Relaxed structures from a DFT study of Zn at the Σ7 (21-30)[0001] symmetric tilt grain boundary in hcp Ru

They can include metastable forms and reference structures, such as a clean host or a free molecule. Learned potentials proposed many of the starting structures, and made any amorphous part.

A slab (Ru107Zn, net moment 4.1 μB), relaxed in r2SCAN with the first 16 atoms held:
108
Lattice="4.2623 7.1544 0 -4.2623 7.1544 0 0 0 36.46" pbc="T T F"
Ru 1.067 2.347 16.278
Ru 1.067 9.502 16.278
Ru -1.064 6.462 17.182
Ru 3.198 6.462 17.182
Ru 1.067 4.999 17.436
Ru 1.067 12.153 17.436
Ru -1.064 8.826 17.639
Ru 3.198 8.826 17.639
Ru 1.067 2.718 18.807
Ru -1.064 4.32 18.838
Ru 1.067 9.873 18.807
Ru -1.064 11.473 18.838
Ru -3.195 7.293 19.244
Ru 1.067 7.293 19.244
Ru -1.064 8.841 20.022
Ru 3.198 8.842 20.022
Ru -1.064 4.443 6.504
Ru -1.064 11.597 6.503
Ru 1.067 2.883 6.757
Ru 1.067 10.037 6.757
Ru -1.064 6.93 7.323
Ru 3.198 6.93 7.323
Ru -3.196 5.443 7.581
Ru 1.067 5.443 7.581
Ru -1.064 2.341 8.143
Ru -1.064 9.496 8.143
Ru -3.196 8.004 8.432
Ru 1.067 8.004 8.432
Ru -1.064 4.934 9.028
Ru -1.064 12.088 9.028
Ru 1.067 3.41 9.304
Ru 1.067 10.565 9.304
Ru -1.064 7.469 9.899
Ru 3.198 7.469 9.899
Ru -3.196 5.951 10.221
Ru 1.067 5.951 10.222
Ru -1.064 2.876 10.799
Ru -1.064 10.03 10.799
Ru -3.196 8.494 11.066
Ru 1.067 8.494 11.066
Ru -1.064 5.438 11.723
Ru 3.198 5.438 11.724
Ru 1.067 3.908 11.99
Ru 1.067 11.063 11.99
Ru -1.064 7.979 12.539
Ru 3.198 7.979 12.538
Ru -3.196 6.455 12.911
Ru 1.067 6.455 12.911
Ru -1.064 3.386 13.449
Ru -1.064 10.541 13.449
Ru 1.067 1.854 13.683
Ru 1.067 9.008 13.683
Ru -1.064 5.929 14.391
Ru 3.198 5.928 14.391
Ru 1.067 4.403 14.684
Ru 1.067 11.557 14.684
Ru -1.064 8.489 15.116
Ru 3.198 8.489 15.116
Ru -3.196 6.971 15.552
Ru 1.067 6.971 15.553
Ru -1.064 3.916 16.169
Ru -1.064 11.071 16.168
Ru 1.067 4.814 20.32
Ru 1.066 11.968 20.32
Ru -1.064 6.301 20.597
Ru 3.198 6.3 20.599
Ru 1.067 2.236 21.374
Ru 1.067 9.39 21.374
Ru -1.064 3.785 21.548
Ru -1.064 10.937 21.551
Ru -3.194 6.844 22.091
Ru 1.065 6.844 22.091
Ru -1.064 8.364 22.527
Ru 3.198 8.361 22.529
Ru 1.068 4.294 23.028
Ru 1.066 11.449 23.028
Ru -1.064 5.832 23.301
Ru 3.198 5.835 23.3
Ru -3.198 8.877 23.976
Ru 1.069 8.877 23.976
Ru -1.064 3.263 24.229
Ru -1.064 10.416 24.248
Ru -3.199 6.336 24.777
Ru 1.071 6.336 24.777
Ru -1.064 7.858 25.149
Ru 3.198 7.865 25.145
Ru 1.062 3.782 25.705
Ru 1.072 10.936 25.705
Ru -1.064 5.316 25.979
Ru -1.064 12.459 25.973
Ru -3.201 8.409 26.608
Ru 1.072 8.409 26.608
Ru -1.064 2.782 26.916
Ru -1.064 9.928 26.855
Ru -3.184 5.831 27.435
Ru 1.055 5.831 27.435
Ru -1.064 7.327 27.753
Ru 3.198 7.317 27.783
Ru 1.057 3.268 28.372
Ru 1.077 10.422 28.372
Ru -1.064 11.97 28.645
Ru -1.064 4.801 28.658
Ru -3.244 7.732 29.179
Ru 1.115 7.732 29.179
Ru -1.064 2.216 29.452
Zn -1.064 9.339 29.478
Ru -3.204 5.507 29.946
Ru 1.076 5.507 29.946

A slab (Ru107Zn, net moment 7.7 μB), relaxed in r2SCAN with the first 16 atoms held:
108
Lattice="4.2623 7.1544 0 -4.2623 7.1544 0 0 0 36.46" pbc="T T F"
Ru 1.067 2.347 16.278
Ru 1.067 9.502 16.278
Ru -1.064 6.462 17.182
Ru 3.198 6.462 17.182
Ru 1.067 4.999 17.436
Ru 1.067 12.153 17.436
Ru -1.064 8.826 17.639
Ru 3.198 8.826 17.639
Ru 1.067 2.718 18.807
Ru -1.064 4.32 18.838
Ru 1.067 9.873 18.807
Ru -1.064 11.473 18.838
Ru -3.195 7.293 19.244
Ru 1.067 7.293 19.244
Ru -1.064 8.841 20.022
Ru 3.198 8.842 20.022
Ru -1.064 4.433 6.495
Ru -1.064 11.597 6.548
Ru 1.062 2.884 6.768
Ru 1.072 10.039 6.768
Zn 3.198 7.035 7.186
Ru -1.064 6.92 7.32
Ru -3.198 5.463 7.593
Ru 1.069 5.463 7.593
Ru -1.064 9.49 8.127
Ru -1.064 2.354 8.161
Ru -3.185 7.984 8.416
Ru 1.057 7.984 8.416
Ru -1.064 4.919 9.02
Ru -1.064 12.093 9.073
Ru 1.071 3.419 9.306
Ru 1.062 10.574 9.306
Ru -1.064 7.47 9.895
Ru 3.198 7.459 9.94
Ru -3.191 5.948 10.231
Ru 1.063 5.948 10.231
Ru -1.064 2.876 10.793
Ru -1.064 10.049 10.785
Ru -3.189 8.497 11.058
Ru 1.061 8.497 11.058
Ru -1.064 5.444 11.723
Ru 3.198 5.438 11.729
Ru 1.062 3.911 11.994
Ru 1.072 11.065 11.994
Ru -1.064 7.98 12.536
Ru 3.198 7.982 12.522
Ru -3.194 6.456 12.909
Ru 1.065 6.456 12.909
Ru -1.064 3.388 13.456
Ru -1.064 10.539 13.451
Ru 1.066 1.853 13.681
Ru 1.068 9.008 13.681
Ru -1.064 5.93 14.391
Ru 3.198 5.93 14.398
Ru 1.068 4.405 14.684
Ru 1.066 11.559 14.684
Ru -1.064 8.493 15.116
Ru 3.198 8.487 15.113
Ru -3.194 6.973 15.552
Ru 1.065 6.973 15.552
Ru -1.064 3.917 16.165
Ru -1.064 11.071 16.165
Ru 1.067 4.814 20.317
Ru 1.067 11.969 20.317
Ru -1.064 6.302 20.596
Ru 3.198 6.302 20.596
Ru 1.067 2.235 21.374
Ru 1.067 9.39 21.374
Ru -1.064 3.785 21.547
Ru -1.064 10.939 21.547
Ru -3.195 6.845 22.092
Ru 1.067 6.845 22.092
Ru -1.064 8.362 22.531
Ru 3.198 8.362 22.531
Ru 1.067 4.295 23.026
Ru 1.067 11.45 23.026
Ru -1.064 5.835 23.305
Ru 3.198 5.834 23.305
Ru -3.195 8.877 23.978
Ru 1.067 8.877 23.978
Ru -1.064 3.266 24.227
Ru -1.064 10.42 24.228
Ru -3.195 6.338 24.78
Ru 1.067 6.338 24.78
Ru -1.064 7.86 25.15
Ru 3.198 7.86 25.15
Ru 1.067 3.783 25.695
Ru 1.067 10.938 25.695
Ru -1.064 5.309 25.962
Ru -1.064 12.463 25.962
Ru -3.195 8.409 26.614
Ru 1.067 8.409 26.614
Ru -1.064 2.785 26.909
Ru -1.064 9.939 26.909
Ru -3.195 5.826 27.438
Ru 1.067 5.826 27.438
Ru -1.064 7.34 27.795
Ru 3.198 7.34 27.795
Ru 1.067 3.287 28.351
Ru 1.067 10.441 28.351
Ru -1.064 4.813 28.643
Ru -1.064 11.967 28.643
Ru -3.195 7.731 29.194
Ru 1.067 7.731 29.194
Ru -1.064 2.219 29.444
Ru -1.064 9.374 29.444
Ru -3.195 5.501 29.959
Ru 1.067 5.5 29.959
